Relaxed structures: In0.4375Al0.5625As0.4375Sb0.5625/GaSb on GaSb(001)

Each layer is strained to the substrate's lattice, and an alloy is one quasirandom cell.

A superlattice of the two layers (Al15As10Ga24In9Sb38), relaxed in r2SCAN:
96
Lattice="8.6394 0 0 0 8.6394 0 0 0 36.6427" pbc="T T T"
Al 4.35 4.286 0.658
In 8.592 4.327 0.667
Al 4.324 0.048 0.827
Al 8.622 0.027 0.834
As 2.159 0.108 2.138
As 6.464 0.031 2.212
Sb 2.24 4.218 2.215
Sb 6.38 4.313 2.348
Al 2.1 2.034 3.708
Al 6.525 2.016 3.746
In 2.22 6.588 3.679
Al 6.422 6.644 3.677
As 0.008 2.071 5.046
Sb 8.551 6.514 5.206
Sb 4.295 2.09 5.274
Sb 4.411 6.541 5.413
In 8.593 4.149 6.686
In 0.054 0.122 6.836
Al 4.354 4.273 6.828
Al 4.225 0.044 6.96
As 2.215 0.052 8.356
Sb 6.405 0.139 8.443
Sb 2.195 4.302 8.354
Sb 6.434 4.176 8.483
In 2.2 2.071 10.048
In 6.545 6.513 10.024
In 2.114 6.605 9.953
Al 6.459 2.113 10.162
As 8.563 2.026 11.465
As 4.415 2.096 11.589
As 0.027 6.645 11.562
Sb 4.308 6.51 11.703
In 8.629 4.312 12.833
Al 8.62 0.053 12.989
Al 4.345 4.15 12.965
Al 4.348 0.143 13.136
As 2.12 0.162 14.353
As 6.529 0.056 14.457
Sb 2.207 4.173 14.479
Sb 6.444 4.291 14.558
In 2.18 6.611 15.84
Al 6.482 6.63 15.867
Al 2.032 2.016 16.003
Al 6.608 2.031 15.999
Sb 4.322 2.087 17.425
As 8.638 2.096 17.454
Sb 4.408 6.537 17.506
Sb 8.573 6.508 17.476
Ga 8.63 0.086 18.945
Ga 8.63 4.205 18.86
Ga 4.335 4.284 18.917
Ga 4.335 0.023 19.055
Sb 2.149 4.293 20.423
Sb 2.137 0.013 20.5
Sb 6.509 0.027 20.53
Sb 6.496 4.275 20.451
Ga 2.158 2.172 22.017
Ga 2.135 6.456 21.978
Ga 6.507 6.455 21.982
Ga 6.489 2.171 22.052
Sb 0.002 6.466 23.544
Sb 4.32 6.468 23.499
Sb 0.011 2.169 23.564
Sb 4.315 2.167 23.552
Ga 0.002 4.322 25.086
Ga 4.318 4.329 25.069
Ga 0.003 8.635 25.075
Ga 4.318 8.627 25.059
Sb 2.162 4.325 26.603
Sb 6.478 4.324 26.602
Sb 2.164 8.635 26.608
Sb 6.477 8.636 26.605
Ga 2.159 2.168 28.135
Ga 6.479 2.167 28.136
Ga 2.159 6.473 28.137
Ga 6.481 6.474 28.139
Sb 0.001 2.17 29.678
Sb 4.318 2.181 29.665
Sb 0.003 6.473 29.67
Sb 4.316 6.464 29.661
Ga 4.314 0 31.15
Ga 0.001 4.329 31.23
Ga 4.317 4.326 31.231
Ga 0.004 8.635 31.192
Sb 2.18 8.637 32.7
Sb 6.457 8.629 32.677
Sb 2.159 4.329 32.782
Sb 6.478 4.336 32.77
Ga 6.468 2.12 34.222
Ga 2.169 2.126 34.266
Ga 2.183 6.522 34.29
Ga 6.451 6.528 34.281
Sb 8.615 2.045 35.745
Sb 4.342 2.118 35.789
Sb 8.632 6.624 35.773
Sb 4.322 6.528 35.874
